Relaxed point defects in CdZnSi2As4 (I-4)

Each is one defect in a periodic cell, named by the atoms that it adds and removes. Nearby atoms may have rearranged, and its site needn't be the most stable one. Unless it was free, the lattice is the bulk crystal's, which may come from another functional.

One Si vacancy (As32Cd8Si15Zn8), relaxed in r2SCAN:
63
Lattice="-11.5049 0 0 0 -11.5049 0 17.2574 17.2574 10.9698" pbc="T T T"
Cd 0.004 -11.484 0.009
Cd -5.793 -11.391 0.027
Si -2.873 -8.618 0.021
Cd -5.774 -5.709 0.024
Si -8.636 -2.881 0.005
Si -2.912 -2.833 0.005
As -7.338 -7.258 1.428
As -1.575 -7.217 1.411
As 1.596 -4.307 1.425
As -4.157 -4.238 1.438
As -7.313 -1.501 1.391
As -1.59 -1.494 1.42
As 1.615 1.513 1.418
As -4.171 1.542 1.484
Zn -5.751 -2.87 2.749
Zn -0.018 -2.922 2.699
Si -2.863 0.011 2.75
Si 2.911 -0.026 2.712
Zn 0 2.909 2.732
Si 2.87 -5.819 2.792
Si -2.879 -5.745 2.757
Zn -5.811 2.884 2.823
As 1.371 -1.32 3.939
As 4.377 -4.487 4.044
As -1.324 1.28 4.037
As -1.381 -4.457 4.081
As -4.373 -1.272 4.067
As -4.374 4.462 4.08
As 4.264 1.314 4.161
As 1.394 4.377 4.178
Cd 2.832 -2.886 5.415
Si 0.299 0.185 5.396
Si 5.757 0.031 5.476
Cd -2.829 2.857 5.467
Si 5.693 5.698 5.495
Si -0.002 5.751 5.495
Cd 8.699 8.718 5.543
Cd 2.175 2.191 5.653
As 4.323 4.202 6.762
As 4.516 10.053 6.837
As 10.414 10.305 6.841
As 7.048 1.384 6.909
As 10.19 4.416 6.932
As 1.306 7.123 6.912
As 7.035 7.102 6.882
As 11.681 2.857 8.129
Si 5.74 2.92 8.164
Zn 2.947 5.707 8.173
Si 5.786 8.597 8.222
Si 11.537 8.686 8.167
Zn 8.703 11.526 8.17
Zn 8.614 5.783 8.251
Zn 3.217 11.261 8.455
As 7.235 4.165 9.545
As 4.25 7.348 9.537
As 10.011 7.419 9.495
As 7.281 9.944 9.492
As 10.02 13.133 9.536
As 4.223 13.172 9.508
As 13.003 4.301 9.623
As 12.997 9.946 9.568
Cd 5.746 11.525 10.907
Si 8.628 8.654 10.952
